Relaxed surfaces of GeTeBi22In24 (Pmm2)

Miller indices refer to the conventional cell with roughly a = 9.7 Å, b = 9.7 Å, c = 15.4 Å. A slab's termination, or an adsorbate's site, needn't be the most stable one. Unless it was free, the lattice is the bulk crystal's, which may come from another functional.

A (001) slab (22 Bi, 1 Ge, 24 In and 1 Te atoms), relaxed in r2SCAN with the first 24 atoms held:
48
Lattice="9.6911 0 0 0 9.7052 0 0 0 28.6393" pbc="T T F"
Bi 0 0 11.029
Bi 4.846 0 10.981
Bi 0 4.853 11.013
Bi 4.846 4.853 10.991
Bi 2.43 2.444 12.416
Bi 7.261 2.444 12.416
Bi 2.43 7.262 12.416
Bi 7.261 7.262 12.416
In 2.429 0 14.283
In 7.262 0 14.283
In 0 2.441 14.302
In 4.846 2.431 14.318
In 2.42 4.853 14.329
In 7.271 4.853 14.329
In 0 7.264 14.302
In 4.846 7.274 14.318
Bi 0 0 16.177
Bi 4.846 0 16.195
Bi 0 4.853 16.219
Bi 4.846 4.853 16.212
Bi 2.394 2.378 17.603
Bi 7.297 2.378 17.603
Bi 2.394 7.328 17.603
Bi 7.297 7.328 17.603
Bi 2.409 2.424 7.231
Bi 7.282 2.424 7.231
Bi 2.409 7.281 7.231
Bi 7.282 7.281 7.231
In 2.413 0 9.068
In 7.278 0 9.068
In 0 2.422 9.09
In 4.846 2.426 9.052
In 2.417 4.853 9.064
In 7.274 4.853 9.064
In 0 7.284 9.09
In 4.846 7.279 9.052
In 2.511 4.853 19.389
In 7.18 4.853 19.389
In 4.846 2.359 19.512
In 4.846 7.346 19.512
In 0 2.2 19.557
In 0 7.505 19.557
In 2.346 0 19.687
In 7.345 0 19.687
Te 0 4.853 21.041
Ge 0 0 21.308
Bi 4.846 4.853 21.312
Bi 4.846 0 21.422

A (001) slab (22 Bi, 1 Ge, 24 In and 1 Te atoms), relaxed in r2SCAN with the first 28 atoms held:
48
Lattice="9.6911 0 0 0 9.7052 0 0 0 28.6393" pbc="T T F"
Bi 4.846 0 5.967
Ge 0 0 6.081
Bi 4.846 4.853 6.078
Te 0 4.853 6.348
In 2.346 0 7.702
In 7.345 0 7.702
In 0 2.2 7.833
In 0 7.505 7.833
In 4.846 2.359 7.877
In 4.846 7.346 7.877
In 2.511 4.853 8
In 7.18 4.853 8
Bi 2.394 2.378 9.786
Bi 7.297 2.378 9.786
Bi 2.394 7.328 9.786
Bi 7.297 7.328 9.786
Bi 0 0 11.212
Bi 4.846 0 11.194
Bi 0 4.853 11.17
Bi 4.846 4.853 11.177
In 2.429 0 13.106
In 7.262 0 13.106
In 0 2.441 13.088
In 4.846 2.431 13.071
In 2.42 4.853 13.06
In 7.271 4.853 13.06
In 0 7.264 13.088
In 4.846 7.274 13.071
Bi 2.427 2.442 14.982
Bi 7.264 2.442 14.982
Bi 2.427 7.263 14.982
Bi 7.264 7.263 14.982
Bi 0 0 16.536
Bi 4.846 0 16.545
Bi 0 4.853 16.544
Bi 4.846 4.853 16.549
In 2.421 0 18.468
In 7.27 0 18.468
In 0 2.423 18.459
In 4.846 2.424 18.471
In 2.422 4.853 18.472
In 7.269 4.853 18.472
In 0 7.282 18.459
In 4.846 7.281 18.471
Bi 2.419 2.424 20.31
Bi 7.272 2.424 20.31
Bi 2.419 7.281 20.31
Bi 7.272 7.281 20.31

A (001) slab with H added as an adsorbate (22 Bi, 1 Ge, 1 H, 24 In and 1 Te atoms), relaxed in r2SCAN with the first 28 atoms held:
49
Lattice="9.6911 0 0 0 9.7052 0 0 0 28.6393" pbc="T T F"
Bi 2.409 2.424 5.981
Bi 7.282 2.424 5.981
Bi 2.409 7.281 5.981
Bi 7.282 7.281 5.981
In 2.413 0 7.818
In 7.278 0 7.818
In 0 2.422 7.84
In 4.846 2.426 7.802
In 2.417 4.853 7.814
In 7.274 4.853 7.814
In 0 7.284 7.84
In 4.846 7.279 7.802
Bi 4.846 0 9.731
Bi 4.846 4.853 9.741
Bi 0 0 9.779
Bi 0 4.853 9.763
Bi 2.43 2.444 11.166
Bi 7.261 2.444 11.166
Bi 2.43 7.262 11.166
Bi 7.261 7.262 11.166
In 2.429 0 13.033
In 7.262 0 13.033
In 0 2.441 13.052
In 4.846 2.431 13.068
In 2.42 4.853 13.079
In 7.271 4.853 13.079
In 0 7.264 13.052
In 4.846 7.274 13.068
Bi 4.846 0.008 14.939
Bi 0 9.704 14.912
Bi 0 4.847 14.954
Bi 4.846 4.863 14.963
Bi 2.531 2.371 16.485
Bi 7.16 2.371 16.485
Bi 2.562 7.414 16.656
Bi 7.129 7.414 16.656
In 0 2.099 18.129
In 0 7.032 18.129
In 2.621 4.79 18.297
In 7.07 4.79 18.297
In 4.846 2.254 18.5
In 2.364 0.044 18.695
In 7.328 0.044 18.695
In 4.846 7.315 18.72
H 0 8.26 19.781
Te 0 4.597 19.861
Ge 0 0.129 20.325
Bi 4.846 4.722 20.346
Bi 4.846 0.016 20.519
